Relaxed point defects in Zn2AlO2N (Pca21)

Each is one defect in a periodic cell, named by the atoms that it adds and removes. Nearby atoms may have rearranged, and its site needn't be the most stable one. Unless it was free, the lattice is the bulk crystal's, which may come from another functional.

One O vacancy (Al16N16O31Zn32, charge +2), relaxed in r2SCAN+rVV10:
95
Lattice="-10.9684 0 0 -5.4842 9.5769 0 -5.4842 0 -10.2203" pbc="T T T"
Zn -10.506 3.955 -10.159
Zn -18.757 5.616 -10.187
Zn -13.233 5.636 -10.182
N -10.43 0.697 -8.389
N -4.934 0.682 -8.381
N -18.655 8.88 -8.377
N -13.162 8.905 -8.377
O -13.322 2.255 -8.208
O -7.862 2.292 -8.182
O -10.606 3.983 -8.179
O -13.328 5.62 -8.199
O -7.846 5.564 -8.201
O -16.052 7.336 -8.209
O -10.583 7.295 -8.209
Al -14.172 0.726 -7.684
Al -8.716 0.727 -7.693
Zn -11.342 2.247 -7.653
Zn -14.116 7.345 -7.664
Zn -8.668 7.331 -7.683
Al -11.435 8.802 -7.697
Al -16.923 8.875 -7.698
Zn -6.053 2 -7.588
Zn -8.746 3.953 -7.557
Zn -11.415 5.643 -7.582
Zn -13.8 3.942 -7.518
Zn -17.103 5.923 -7.507
N -14.245 0.682 -5.825
N -8.761 0.688 -5.827
N -16.986 8.881 -5.831
N -11.502 8.893 -5.833
O -5.864 2.274 -5.664
O -16.843 5.583 -5.661
O -8.599 7.293 -5.653
O -11.35 2.278 -5.619
O -14.107 3.972 -5.638
O -8.642 3.978 -5.594
O -11.378 5.592 -5.61
O -14.09 7.303 -5.642
Al -10.495 0.73 -5.135
Al -5.001 0.725 -5.126
Zn -13.294 2.227 -5.089
Zn -7.834 2.255 -5.095
Zn -5.011 3.947 -5.05
Zn -16.018 7.335 -5.095
Zn -10.549 7.324 -5.118
Al -18.72 8.832 -5.138
Al -13.236 8.841 -5.135
Zn -10.517 3.959 -4.98
Zn -13.252 5.638 -5.01
Zn -7.773 5.619 -5.015
N -10.422 0.675 -3.269
N -4.941 0.688 -3.27
N -13.167 8.889 -3.272
N -7.682 8.893 -3.273
O -13.335 2.273 -3.076
O -7.834 2.262 -3.077
O -5.09 3.976 -3.1
O -13.324 5.601 -3.054
O -7.816 5.616 -3.061
O -16.07 7.303 -3.085
O -10.582 7.313 -3.082
O -10.564 3.979 -2.968
Al -8.692 0.726 -2.58
Al -3.212 0.729 -2.579
Zn -11.406 2.217 -2.604
Zn -5.883 2.255 -2.567
Zn -14.129 7.334 -2.563
Zn -8.638 7.335 -2.564
Al -16.923 8.834 -2.58
Al -11.439 8.848 -2.582
Zn -14.191 3.953 -2.492
Zn -8.625 3.954 -2.524
Zn -5.933 5.619 -2.49
Zn -11.457 5.667 -2.504
N -8.766 0.683 -0.711
N -3.282 0.681 -0.712
N -11.509 8.893 -0.713
N -6.022 8.888 -0.711
O -11.371 2.257 -0.503
O -5.859 2.276 -0.535
O -8.601 3.97 -0.503
O -3.147 3.971 -0.523
O -11.368 5.604 -0.474
O -5.878 5.595 -0.522
O -14.089 7.304 -0.526
O -8.605 7.307 -0.526
Zn -10.499 3.936 -0.39
Al -10.494 0.725 -0.036
Al -5.015 0.74 -0.04
Zn -7.788 2.235 -0.038
Zn -2.362 2.257 -0.02
Zn -10.537 7.34 -0.033
Zn -5.066 7.314 -0.041
Al -13.239 8.837 -0.031
Al -7.755 8.842 -0.03

One N vacancy (Al16N15O32Zn32, charge +3), relaxed in r2SCAN+rVV10:
95
Lattice="-10.9684 0 0 -5.4842 9.5769 0 -5.4842 0 -10.2203" pbc="T T T"
Zn -10.501 3.953 -10.196
Zn -18.721 5.62 -10.18
Zn -13.235 5.621 -10.182
N -10.421 0.677 -8.352
N -18.637 8.872 -8.372
N -13.174 8.899 -8.371
O -13.29 2.307 -8.194
O -7.859 2.257 -8.192
O -16.004 3.953 -8.236
O -10.561 3.962 -8.213
O -13.287 5.628 -8.203
O -7.801 5.595 -8.204
O -16.064 7.297 -8.204
O -10.555 7.309 -8.211
Zn -14.175 7.283 -7.684
Zn -8.61 7.289 -7.663
Al -16.869 8.812 -7.67
Al -8.703 0.736 -7.643
Zn -11.287 2.274 -7.63
Zn -14.145 4 -7.603
Zn -8.722 4.001 -7.621
Zn -16.899 5.622 -7.642
Zn -11.426 5.561 -7.622
Al -13.758 0.766 -7.544
Zn -6.151 2.656 -7.483
Al -11.652 8.477 -7.534
N -14.266 0.685 -5.829
N -8.778 0.685 -5.765
N -16.997 8.899 -5.792
N -11.506 8.873 -5.794
O -8.599 3.965 -5.661
O -16.841 5.575 -5.679
O -11.361 5.618 -5.666
O -14.08 7.307 -5.657
O -8.609 7.29 -5.652
O -11.354 2.266 -5.575
O -5.857 2.269 -5.634
O -14.108 3.98 -5.649
Al -10.509 0.735 -5.058
Al -5.026 0.735 -5.128
Zn -13.318 2.291 -5.091
Zn -7.835 2.264 -5.07
Zn -10.474 3.993 -5.072
Zn -7.737 5.607 -5.053
Zn -16.032 7.286 -5.147
Zn -10.52 7.285 -5.062
Al -18.738 8.8 -5.118
Al -13.266 8.829 -5.095
Zn -4.985 3.986 -4.997
Zn -13.231 5.618 -5.049
N -4.952 0.677 -3.278
N -13.158 8.866 -3.25
N -7.722 8.881 -3.274
N -10.444 0.698 -3.094
O -13.375 2.272 -3.091
O -7.826 2.283 -3.07
O -10.545 4.012 -3.106
O -5.089 3.968 -3.06
O -13.309 5.596 -3.089
O -7.821 5.612 -3.094
O -16.067 7.277 -3.119
O -10.585 7.305 -3.07
Zn -11.465 2.38 -2.696
Al -8.607 0.738 -2.596
Al -3.232 0.728 -2.571
Zn -5.871 2.251 -2.552
Zn -14.128 7.296 -2.563
Al -16.977 8.743 -2.632
Al -11.425 8.833 -2.562
Zn -14.189 3.98 -2.477
Zn -8.675 3.979 -2.498
Zn -11.443 5.629 -2.492
Zn -5.959 5.603 -2.492
Zn -8.654 7.299 -2.548
Al -10.531 0.766 -0.768
N -8.731 0.697 -0.698
N -3.28 0.679 -0.704
N -6.046 8.838 -0.742
N -11.504 8.893 -0.697
O -11.369 2.289 -0.549
O -5.856 2.26 -0.519
O -8.608 3.975 -0.53
O -3.132 3.974 -0.513
O -11.362 5.6 -0.526
O -5.874 5.603 -0.524
O -14.088 7.312 -0.523
O -8.604 7.306 -0.515
Al -5.01 0.733 -0.013
Zn -7.786 2.284 -0.029
Zn -2.347 2.255 -0.032
Zn -10.481 3.965 0.001
Zn -10.55 7.313 -0.043
Zn -5.047 7.305 -0.044
Al -13.231 8.83 -0.031
Al -7.767 8.839 -0.034

One Al vacancy (Al15N16O32Zn32, charge -3), relaxed in r2SCAN+rVV10:
95
Lattice="-10.9684 0 0 -5.4842 9.5769 0 -5.4842 0 -10.2203" pbc="T T T"
Zn -10.552 3.938 -10.15
Zn -15.959 3.961 -10.155
Zn -18.737 5.591 -10.167
Zn -13.198 5.679 -10.164
Zn -16.073 7.323 -10.218
Zn -10.509 7.444 -10.213
N -10.43 0.681 -8.388
N -18.64 8.899 -8.38
N -13.188 8.884 -8.378
N -4.94 0.684 -8.155
O -13.317 2.29 -8.176
O -7.884 2.282 -8.19
O -16.045 4.016 -8.169
O -10.59 3.973 -8.161
O -13.313 5.601 -8.174
O -7.844 5.613 -8.18
O -16.08 7.307 -8.166
O -10.586 7.299 -8.167
Zn -5.891 2.247 -7.822
Al -14.195 0.746 -7.699
Al -8.694 0.733 -7.706
Zn -11.392 2.243 -7.69
Zn -14.126 7.321 -7.689
Zn -8.65 7.352 -7.694
Al -16.925 8.845 -7.696
Al -11.434 8.866 -7.705
Zn -14.179 3.953 -7.596
Zn -8.705 3.963 -7.62
Zn -16.94 5.626 -7.607
Zn -11.436 5.631 -7.606
N -14.201 0.697 -5.805
N -8.767 0.67 -5.837
N -11.52 8.844 -5.807
N -16.982 8.884 -5.832
O -11.332 2.264 -5.654
O -14.089 7.283 -5.652
O -5.87 2.291 -5.629
O -14.099 3.982 -5.616
O -8.617 3.988 -5.649
O -16.854 5.591 -5.635
O -11.36 5.586 -5.627
O -8.599 7.297 -5.646
Al -5.011 0.734 -5.221
Zn -7.798 2.249 -5.161
Al -18.719 8.841 -5.151
Al -10.495 0.73 -5.138
Zn -13.274 2.255 -5.09
Zn -16.032 7.312 -5.141
Zn -10.547 7.313 -5.099
Al -13.241 8.821 -5.145
Zn -10.488 3.94 -5.046
Zn -5.018 3.944 -5.032
Zn -13.229 5.62 -5.019
Zn -7.754 5.62 -5.024
N -10.424 0.663 -3.293
N -4.953 0.678 -3.306
N -13.17 8.866 -3.296
N -7.693 8.886 -3.309
O -7.853 2.286 -3.152
O -16.036 7.286 -3.151
O -13.333 2.263 -3.086
O -10.539 3.965 -3.101
O -5.087 3.985 -3.06
O -13.301 5.586 -3.052
O -7.808 5.609 -3.058
O -10.577 7.288 -3.069
Al -8.69 0.732 -2.569
Al -3.214 0.725 -2.608
Zn -5.92 2.239 -2.568
Al -16.922 8.815 -2.574
Al -11.443 8.836 -2.59
Zn -14.166 3.928 -2.451
Zn -8.679 3.947 -2.476
Zn -11.41 5.579 -2.463
Zn -14.121 7.326 -2.539
Zn -8.607 7.343 -2.511
Zn -11.31 2.172 -2.426
Zn -5.922 5.656 -2.44
N -8.611 0.695 -0.795
N -6.179 8.632 -0.826
N -3.311 0.668 -0.733
N -11.49 8.872 -0.718
O -11.559 2.612 -0.616
O -5.864 2.269 -0.534
O -8.594 4.035 -0.51
O -3.214 3.99 -0.493
O -11.381 5.63 -0.502
O -5.849 5.602 -0.484
O -14.059 7.3 -0.512
O -8.691 7.286 -0.488
Al -5.034 0.734 -0.045
Zn -7.937 2.239 -0.011
Zn -2.33 2.223 -0.041
Al -7.755 8.826 -0.04
Al -13.253 8.889 -0.046

One Al vacancy (Al15N16O32Zn32, charge -2, atomic moments summing to 0.7 μB), relaxed in r2SCAN+rVV10:
95
Lattice="-10.9684 0 0 -5.4842 9.5769 0 -5.4842 0 -10.2203" pbc="T T T"
Zn -10.547 3.941 -10.151
Zn -15.968 3.972 -10.166
Zn -18.735 5.577 -10.171
Zn -13.213 5.676 -10.168
N -10.431 0.68 -8.38
N -18.634 8.879 -8.366
N -13.188 8.89 -8.377
N -4.915 0.676 -8.178
O -13.312 2.287 -8.179
O -7.87 2.275 -8.187
O -16.039 4.005 -8.176
O -10.581 3.969 -8.166
O -13.311 5.605 -8.182
O -7.836 5.602 -8.185
O -16.074 7.305 -8.171
O -10.581 7.289 -8.179
Zn -5.894 2.257 -7.824
Al -14.146 0.739 -7.697
Al -8.696 0.735 -7.698
Zn -11.38 2.246 -7.678
Zn -14.125 7.321 -7.685
Zn -8.648 7.326 -7.683
Al -16.914 8.839 -7.685
Al -11.444 8.83 -7.722
Zn -14.174 3.96 -7.601
Zn -8.699 3.958 -7.615
Zn -16.932 5.62 -7.61
Zn -11.436 5.62 -7.608
N -14.226 0.691 -5.816
N -8.769 0.679 -5.828
N -16.984 8.888 -5.822
N -11.515 8.87 -5.829
O -5.864 2.274 -5.66
O -11.339 2.265 -5.647
O -14.098 3.977 -5.627
O -8.614 3.981 -5.642
O -16.849 5.594 -5.638
O -11.36 5.595 -5.632
O -14.083 7.295 -5.647
O -8.602 7.298 -5.643
Al -5.015 0.737 -5.178
Al -10.498 0.735 -5.126
Zn -13.282 2.254 -5.099
Zn -7.795 2.252 -5.147
Zn -5.017 3.941 -5.053
Zn -16.029 7.314 -5.133
Zn -10.551 7.321 -5.113
Al -18.723 8.838 -5.147
Al -13.241 8.834 -5.142
Zn -10.491 3.945 -5.048
Zn -13.232 5.618 -5.033
Zn -7.751 5.619 -5.031
N -10.438 0.672 -3.274
N -4.954 0.683 -3.288
N -13.175 8.879 -3.283
N -7.698 8.892 -3.302
O -13.341 2.265 -3.095
O -7.854 2.274 -3.12
O -10.548 3.968 -3.102
O -5.095 3.983 -3.08
O -13.306 5.593 -3.065
O -7.815 5.611 -3.064
O -16.048 7.294 -3.137
O -10.582 7.298 -3.081
Al -8.712 0.732 -2.578
Al -3.213 0.73 -2.594
Zn -5.913 2.251 -2.565
Al -16.93 8.82 -2.563
Al -11.445 8.836 -2.586
Zn -14.173 3.937 -2.475
Zn -8.687 3.954 -2.487
Zn -11.417 5.588 -2.478
Zn -14.127 7.321 -2.549
Zn -8.618 7.34 -2.523
Zn -11.334 2.199 -2.431
Zn -5.93 5.648 -2.449
N -8.585 0.691 -0.76
N -6.15 8.677 -0.796
N -3.314 0.673 -0.723
N -11.509 8.884 -0.715
O -11.535 2.576 -0.593
O -5.879 2.266 -0.528
O -8.6 4.026 -0.517
O -3.215 3.985 -0.512
O -11.382 5.64 -0.514
O -5.862 5.596 -0.492
O -14.068 7.287 -0.516
O -8.685 7.3 -0.496
Al -5.034 0.736 -0.034
Zn -2.33 2.233 -0.045
Zn -7.895 2.27 0
Zn -10.585 7.328 0.001
Zn -5.041 7.405 -0.009
Al -13.247 8.835 -0.014
Al -7.754 8.834 -0.04

One interstitial O atom (Al16N16O33Zn32, charge -2), loosely relaxed in r2SCAN+rVV10:
97
Lattice="-10.9684 0 0 -5.4842 9.5769 0 -5.4842 0 -10.2203" pbc="T T T"
Zn -13.26 2.411 -10.176
Zn -16.045 3.98 -10.182
Zn -18.782 5.631 -10.169
Zn -10.547 7.359 -10.215
Zn -13.19 5.496 -10.079
Zn -10.58 3.969 -10.017
O -12.37 3.864 -9.166
N -4.973 0.628 -8.367
N -10.452 0.748 -8.386
N -18.685 8.836 -8.363
N -13.192 8.954 -8.376
O -7.771 2.271 -8.194
O -15.999 3.972 -8.205
O -7.702 5.639 -8.201
O -10.615 7.286 -8.174
O -16.094 7.388 -8.197
O -13.436 5.824 -8.051
O -13.442 2.099 -7.953
O -10.255 4.044 -7.908
Zn -11.444 2.412 -7.827
Al -8.713 0.795 -7.698
Zn -5.817 2.25 -7.684
Zn -14.016 3.965 -7.738
Zn -11.511 5.517 -7.692
Zn -8.664 7.26 -7.679
Al -11.481 8.813 -7.681
Al -16.956 8.904 -7.691
Al -14.241 0.615 -7.626
Zn -16.791 5.649 -7.638
Zn -14.194 7.475 -7.607
Zn -8.427 3.986 -7.518
N -14.296 0.595 -5.759
N -8.776 0.699 -5.823
N -17.006 8.911 -5.813
N -11.543 8.876 -5.807
O -11.364 2.268 -5.656
O -14.084 3.969 -5.688
O -16.802 5.615 -5.664
O -11.396 5.625 -5.659
O -5.845 2.249 -5.642
O -14.119 7.348 -5.564
O -8.612 7.281 -5.631
O -8.53 3.977 -5.539
Zn -13.312 2.228 -5.23
Zn -10.486 3.969 -5.221
Al -5.038 0.701 -5.11
Al -10.514 0.768 -5.139
Zn -7.786 2.234 -5.108
Zn -15.939 3.952 -5.114
Zn -13.263 5.62 -5.094
Zn -16.052 7.346 -5.114
Zn -10.571 7.302 -5.127
Al -18.731 8.808 -5.106
Al -13.262 8.864 -5.098
Zn -7.693 5.646 -5.05
N -10.421 0.705 -3.257
N -4.95 0.663 -3.259
O -10.623 3.986 -3.207
O -5.09 3.989 -3.151
N -13.176 8.92 -3.23
N -7.677 8.873 -3.244
O -13.355 2.269 -3.107
O -7.837 2.281 -3.097
O -13.348 5.604 -3.093
O -7.805 5.631 -3.102
O -16.072 7.332 -3.092
O -10.589 7.305 -3.072
Al -3.212 0.73 -2.589
Zn -11.403 2.288 -2.604
Zn -5.88 2.27 -2.593
Zn -8.74 3.986 -2.616
Zn -14.133 7.329 -2.567
Al -11.44 8.837 -2.556
Al -16.912 8.856 -2.568
Al -8.689 0.779 -2.54
Zn -14.212 3.953 -2.486
Zn -11.455 5.602 -2.536
Zn -5.938 5.617 -2.494
Zn -8.634 7.304 -2.513
N -3.259 0.661 -0.72
N -8.731 0.769 -0.665
O -5.762 2.214 -0.65
O -8.806 4.053 -0.707
N -11.497 8.87 -0.691
N -6.005 8.925 -0.706
O -11.43 5.627 -0.557
O -5.802 5.69 -0.582
O -11.383 2.272 -0.539
O -3.202 3.981 -0.506
O -8.571 7.277 -0.495
O -14.088 7.352 -0.533
Al -4.997 0.733 -0.047
Al -10.488 0.767 -0.011
Zn -2.363 2.266 -0.015
Zn -10.525 7.298 -0.013
Al -7.741 8.83 -0.018
Al -13.233 8.877 -0.008

One interstitial O atom (Al16N16O33Zn32, charge -1, atomic moments summing to 0.9 μB), loosely relaxed in r2SCAN+rVV10:
97
Lattice="-10.9684 0 0 -5.4842 9.5769 0 -5.4842 0 -10.2203" pbc="T T T"
Zn -13.239 2.354 -10.167
Zn -16.029 3.971 -10.159
Zn -18.761 5.633 -10.178
Zn -10.534 3.963 -10.114
Zn -13.169 5.551 -10.083
O -12.295 3.846 -9.192
N -4.978 0.646 -8.37
N -10.454 0.745 -8.39
N -18.681 8.857 -8.369
N -13.193 8.939 -8.38
O -7.804 2.276 -8.198
O -16.021 3.982 -8.186
O -7.746 5.63 -8.204
O -10.61 7.299 -8.181
O -16.092 7.372 -8.195
O -13.412 5.779 -8.066
O -13.456 2.141 -8.038
O -10.338 4.057 -8.037
Zn -11.444 2.365 -7.775
Al -8.715 0.779 -7.699
Zn -5.847 2.255 -7.681
Zn -14.073 3.976 -7.678
Zn -8.659 7.282 -7.678
Al -11.478 8.825 -7.685
Al -16.951 8.893 -7.695
Al -14.244 0.64 -7.643
Zn -8.496 3.98 -7.555
Zn -11.495 5.586 -7.64
Zn -16.837 5.653 -7.621
Zn -14.186 7.446 -7.619
N -14.283 0.624 -5.779
N -8.778 0.701 -5.826
N -17.007 8.913 -5.82
N -11.536 8.881 -5.814
O -11.365 2.281 -5.666
O -14.085 3.975 -5.664
O -5.856 2.259 -5.641
O -8.586 3.979 -5.591
O -16.832 5.615 -5.649
O -11.38 5.614 -5.639
O -14.115 7.341 -5.58
O -8.612 7.288 -5.634
Zn -13.316 2.236 -5.183
Al -5.034 0.712 -5.122
Al -10.514 0.765 -5.144
Zn -7.801 2.247 -5.118
Zn -15.954 3.96 -5.106
Zn -10.503 3.964 -5.115
Zn -13.257 5.629 -5.074
Zn -16.055 7.345 -5.12
Zn -10.565 7.316 -5.121
Al -18.732 8.818 -5.116
Al -13.258 8.864 -5.109
Zn -7.73 5.632 -5.041
N -10.422 0.707 -3.264
N -4.944 0.664 -3.269
N -7.678 8.874 -3.253
N -13.174 8.92 -3.241
O -13.344 2.267 -3.1
O -7.844 2.287 -3.1
O -10.597 3.983 -3.128
O -5.084 3.987 -3.14
O -13.332 5.61 -3.083
O -7.818 5.61 -3.086
O -16.069 7.331 -3.097
O -10.585 7.305 -3.074
Al -3.21 0.727 -2.591
Al -8.689 0.774 -2.553
Zn -11.401 2.273 -2.577
Zn -5.883 2.264 -2.613
Zn -14.131 7.335 -2.57
Al -11.437 8.837 -2.566
Al -16.912 8.855 -2.576
Zn -14.195 3.956 -2.504
Zn -8.716 3.971 -2.545
Zn -11.449 5.618 -2.509
Zn -5.935 5.624 -2.512
Zn -8.633 7.307 -2.525
N -3.262 0.662 -0.722
N -8.731 0.757 -0.675
O -5.784 2.207 -0.654
N -11.495 8.867 -0.699
N -6.005 8.921 -0.712
O -8.732 4.013 -0.604
O -5.802 5.681 -0.586
O -11.369 2.276 -0.527
O -3.172 3.976 -0.523
O -11.399 5.613 -0.535
O -14.084 7.342 -0.535
O -8.569 7.276 -0.5
Al -4.998 0.724 -0.052
Al -10.487 0.761 -0.014
Zn -2.349 2.254 -0.02
Zn -10.524 7.303 -0.012
Zn -5.056 7.36 -0.005
Al -7.74 8.832 -0.024
Al -13.231 8.866 -0.016

One interstitial N atom (Al16N17O32Zn32, charge +1, atomic moments summing to 1.4 μB), loosely relaxed in r2SCAN+rVV10:
97
Lattice="-10.9684 0 0 -5.4842 9.5769 0 -5.4842 0 -10.2203" pbc="T T T"
Zn -7.95 2.291 -10.18
Zn -15.992 3.988 -10.152
Zn -10.517 4 -10.161
Al -18.59 8.617 -10.203
Al -16.277 0.873 -10.091
Zn -18.716 5.554 -10.127
Zn -13.209 5.704 -10.125
Zn -13.132 2.638 -10.011
N -10.439 0.683 -8.358
N -18.669 8.899 -8.387
N -13.18 8.895 -8.359
N -4.994 0.714 -8.296
O -16.056 3.985 -8.179
O -10.595 3.973 -8.193
O -13.313 5.604 -8.165
O -7.83 5.607 -8.163
O -16.088 7.308 -8.19
O -10.586 7.314 -8.192
O -13.322 2.305 -8.083
O -7.877 2.279 -8.143
Al -14.194 0.749 -7.674
Al -8.709 0.731 -7.659
Zn -14.145 7.317 -7.676
Al -16.928 8.84 -7.671
Al -11.449 8.825 -7.666
Zn -11.358 2.254 -7.618
Zn -5.932 2.308 -7.611
Zn -8.727 3.981 -7.589
Zn -16.921 5.624 -7.579
Zn -11.432 5.626 -7.594
Zn -8.65 7.32 -7.647
Zn -14.209 4.001 -7.526
N -14.249 0.67 -5.808
N -8.763 0.664 -5.778
N -16.998 8.879 -5.81
N -11.487 8.863 -5.819
O -14.106 7.273 -5.657
O -11.347 2.269 -5.607
O -5.859 2.268 -5.602
O -14.118 3.967 -5.577
O -8.635 3.977 -5.624
O -16.84 5.594 -5.612
O -11.357 5.589 -5.629
O -8.594 7.301 -5.627
Zn -7.803 2.274 -5.161
Al -13.218 8.779 -5.183
Al -10.52 0.727 -5.135
Al -5.014 0.72 -5.128
Zn -13.302 2.242 -5.106
Zn -16.043 7.315 -5.098
Zn -10.535 7.298 -5.112
Al -18.724 8.836 -5.112
Zn -10.505 3.954 -5.015
Zn -5.024 3.958 -4.997
Zn -13.23 5.611 -5.043
Zn -7.751 5.613 -5.048
N -10.43 0.692 -3.262
N -4.942 0.666 -3.257
N -13.118 8.792 -3.335
N -7.674 8.894 -3.242
O -13.329 2.257 -3.069
O -7.836 2.257 -3.098
O -13.301 5.575 -3.076
O -7.815 5.585 -3.081
O -10.551 7.273 -3.082
O -10.562 3.958 -3.047
O -5.101 3.964 -3.032
O -16.063 7.32 -3.047
Al -8.64 0.673 -2.868
Al -3.214 0.732 -2.564
Zn -5.895 2.233 -2.563
Zn -14.116 7.28 -2.569
Zn -8.613 7.302 -2.575
Al -11.406 8.797 -2.593
Al -16.913 8.854 -2.557
Zn -11.39 2.258 -2.536
Zn -14.177 3.943 -2.501
Zn -8.684 3.946 -2.493
Zn -11.43 5.608 -2.493
Zn -5.95 5.624 -2.487
N -8.517 0.365 -0.998
N -3.303 0.69 -0.693
N -11.448 8.835 -0.714
N -6.019 8.952 -0.678
O -5.88 2.266 -0.508
O -11.521 2.376 -0.487
O -3.191 3.991 -0.53
O -8.64 4.116 -0.525
O -11.38 5.614 -0.521
O -5.874 5.648 -0.514
O -14.082 7.227 -0.521
O -8.583 7.334 -0.534
N -9.039 1.353 -0.363
Al -5.029 0.722 -0.008
Zn -10.491 7.275 -0.003
Zn -5.054 7.364 -0.001
Al -7.776 8.858 -0.01

One interstitial N atom (Al16N17O32Zn32, charge +3), loosely relaxed in r2SCAN+rVV10:
97
Lattice="-10.9684 0 0 -5.4842 9.5769 0 -5.4842 0 -10.2203" pbc="T T T"
Al -10.482 0.746 -10.216
Zn -15.987 3.974 -10.216
Zn -10.501 3.969 -10.182
Zn -18.717 5.641 -10.168
Zn -13.236 5.623 -10.172
N -15.702 1.393 -8.769
N -18.622 8.89 -8.36
N -13.174 8.892 -8.355
N -5.123 0.442 -8.287
N -10.405 0.687 -8.335
O -13.233 2.327 -8.161
O -7.854 2.275 -8.183
O -16.027 4.037 -8.227
O -10.563 3.976 -8.204
O -13.303 5.622 -8.199
O -7.805 5.628 -8.194
O -16.049 7.324 -8.197
O -10.572 7.263 -8.186
Zn -14.161 7.284 -7.675
Zn -8.628 7.319 -7.653
Al -16.857 8.826 -7.661
Al -8.688 0.744 -7.632
Zn -11.25 2.288 -7.612
Zn -14.161 3.998 -7.604
Zn -8.729 4.032 -7.64
Zn -11.454 5.557 -7.606
Zn -16.911 5.688 -7.619
Al -13.695 0.784 -7.496
Al -11.621 8.499 -7.526
Zn -6.225 2.832 -7.387
N -14.253 0.689 -5.799
N -16.993 8.907 -5.777
N -11.505 8.87 -5.768
N -8.772 0.688 -5.748
O -8.578 3.973 -5.678
O -16.84 5.585 -5.659
O -11.363 5.621 -5.651
O -5.847 2.285 -5.6
O -14.107 3.988 -5.646
O -14.078 7.309 -5.647
O -8.604 7.301 -5.639
O -11.342 2.272 -5.546
Al -5.021 0.739 -5.107
Zn -13.321 2.303 -5.079
Zn -7.83 2.271 -5.063
Zn -10.453 4.008 -5.086
Zn -16.022 7.293 -5.138
Zn -10.52 7.288 -5.052
Al -18.735 8.809 -5.098
Al -13.254 8.826 -5.086
Al -10.502 0.737 -5.042
Zn -4.971 4.006 -4.97
Zn -13.229 5.621 -5.038
Zn -7.737 5.619 -5.043
N -4.948 0.682 -3.257
N -7.721 8.883 -3.258
N -13.149 8.864 -3.242
N -10.439 0.711 -3.058
O -13.39 2.286 -3.083
O -7.812 2.302 -3.07
O -10.521 4.043 -3.124
O -13.309 5.601 -3.076
O -7.815 5.616 -3.084
O -16.058 7.277 -3.115
O -10.575 7.311 -3.056
O -5.081 3.981 -3.037
Zn -11.48 2.433 -2.751
Al -8.571 0.749 -2.609
Al -3.227 0.734 -2.557
Al -16.983 8.725 -2.627
Zn -5.857 2.261 -2.536
Zn -8.669 3.987 -2.475
Zn -11.441 5.638 -2.49
Zn -5.956 5.611 -2.474
Zn -14.123 7.303 -2.543
Zn -8.65 7.3 -2.529
Al -11.417 8.835 -2.548
Zn -14.188 3.994 -2.441
Al -10.529 0.797 -0.924
N -8.72 0.714 -0.721
N -3.27 0.687 -0.69
O -11.383 2.324 -0.653
N -11.495 8.911 -0.684
N -6.037 8.859 -0.747
O -5.846 2.272 -0.504
O -8.619 3.972 -0.507
O -3.128 3.989 -0.483
O -11.363 5.619 -0.526
O -5.874 5.618 -0.51
O -14.09 7.331 -0.504
O -8.599 7.313 -0.501
Zn -7.771 2.289 -0.013
Zn -2.332 2.266 -0.028
Zn -10.545 7.327 -0.03
Zn -5.052 7.326 -0.019
Al -13.225 8.848 -0.023
Al -7.754 8.845 -0.023

One interstitial N atom (Al16N17O32Zn32, charge -1), loosely relaxed in r2SCAN+rVV10:
97
Lattice="-10.9684 0 0 -5.4842 9.5769 0 -5.4842 0 -10.2203" pbc="T T T"
Zn -13.318 2.214 -10.171
Zn -10.491 3.957 -10.153
Zn -13.244 5.628 -10.169
Zn -16.049 7.344 -10.17
Al -18.691 8.837 -10.219
Zn -15.99 3.984 -10.142
Zn -18.762 5.705 -10.106
N -12.955 0.05 -8.5
N -18.427 8.057 -8.508
N -10.315 0.682 -8.372
N -4.939 0.734 -8.37
N -13.101 8.918 -8.382
O -7.802 2.262 -8.193
O -10.586 3.929 -8.183
O -16.089 4.042 -8.172
O -7.853 5.433 -8.157
O -13.267 5.651 -8.2
O -10.621 7.298 -8.186
O -13.389 2.503 -8.14
O -15.892 7.297 -8.146
Al -8.632 0.736 -7.687
Zn -11.438 2.172 -7.73
Zn -5.893 2.314 -7.676
Zn -14.021 7.363 -7.657
Al -16.892 8.828 -7.737
Al -11.393 8.865 -7.687
Al -14.222 0.964 -7.638
Zn -8.737 3.854 -7.56
Zn -14.244 4.129 -7.556
Zn -11.419 5.575 -7.614
Zn -16.962 5.726 -7.629
Zn -8.759 7.103 -7.553
N -14.259 0.725 -5.797
N -8.744 0.696 -5.818
N -16.994 8.904 -5.848
N -11.491 8.91 -5.818
O -11.351 2.274 -5.657
O -5.863 2.293 -5.628
O -14.124 4.014 -5.589
O -8.633 3.972 -5.587
O -16.864 5.622 -5.635
O -11.351 5.606 -5.638
O -14.066 7.322 -5.614
O -8.63 7.304 -5.561
Al -10.496 0.742 -5.165
Zn -16.036 7.341 -5.154
Al -18.722 8.859 -5.155
Al -5.02 0.761 -5.117
Zn -13.281 2.297 -5.115
Zn -7.805 2.26 -5.095
Zn -10.577 7.331 -5.09
Al -13.224 8.859 -5.129
Zn -10.516 3.951 -5.039
Zn -5.036 3.989 -5.034
Zn -13.219 5.639 -5.035
Zn -7.753 5.612 -5.017
N -10.428 0.698 -3.293
N -4.941 0.708 -3.259
N -13.153 8.913 -3.275
N -7.685 8.915 -3.279
O -13.324 2.295 -3.08
O -7.84 2.282 -3.072
O -10.576 3.993 -3.065
O -5.091 3.985 -3.061
O -13.297 5.614 -3.077
O -16.084 7.319 -3.109
O -10.586 7.313 -3.075
O -7.83 5.608 -3.048
Al -8.698 0.741 -2.587
Al -3.205 0.757 -2.579
Zn -11.374 2.26 -2.562
Zn -14.128 7.344 -2.605
Zn -8.636 7.344 -2.562
Al -16.92 8.856 -2.594
Al -11.427 8.854 -2.573
Zn -5.9 2.264 -2.524
Zn -14.174 3.982 -2.482
Zn -8.696 3.958 -2.471
Zn -5.945 5.638 -2.484
Zn -11.434 5.637 -2.447
N -8.784 0.677 -0.743
N -3.269 0.709 -0.718
N -11.473 8.897 -0.734
N -6.02 8.908 -0.723
O -14.136 7.323 -0.627
O -11.343 2.291 -0.526
O -5.875 2.27 -0.497
O -8.627 3.976 -0.508
O -3.131 4.01 -0.518
O -11.385 5.626 -0.486
O -5.873 5.607 -0.515
O -8.594 7.325 -0.528
Al -5.007 0.732 -0.005
Al -10.491 0.75 -0.031
Zn -2.329 2.284 -0.012
Zn -5.06 7.339 -0.018
Al -7.747 8.863 -0.025
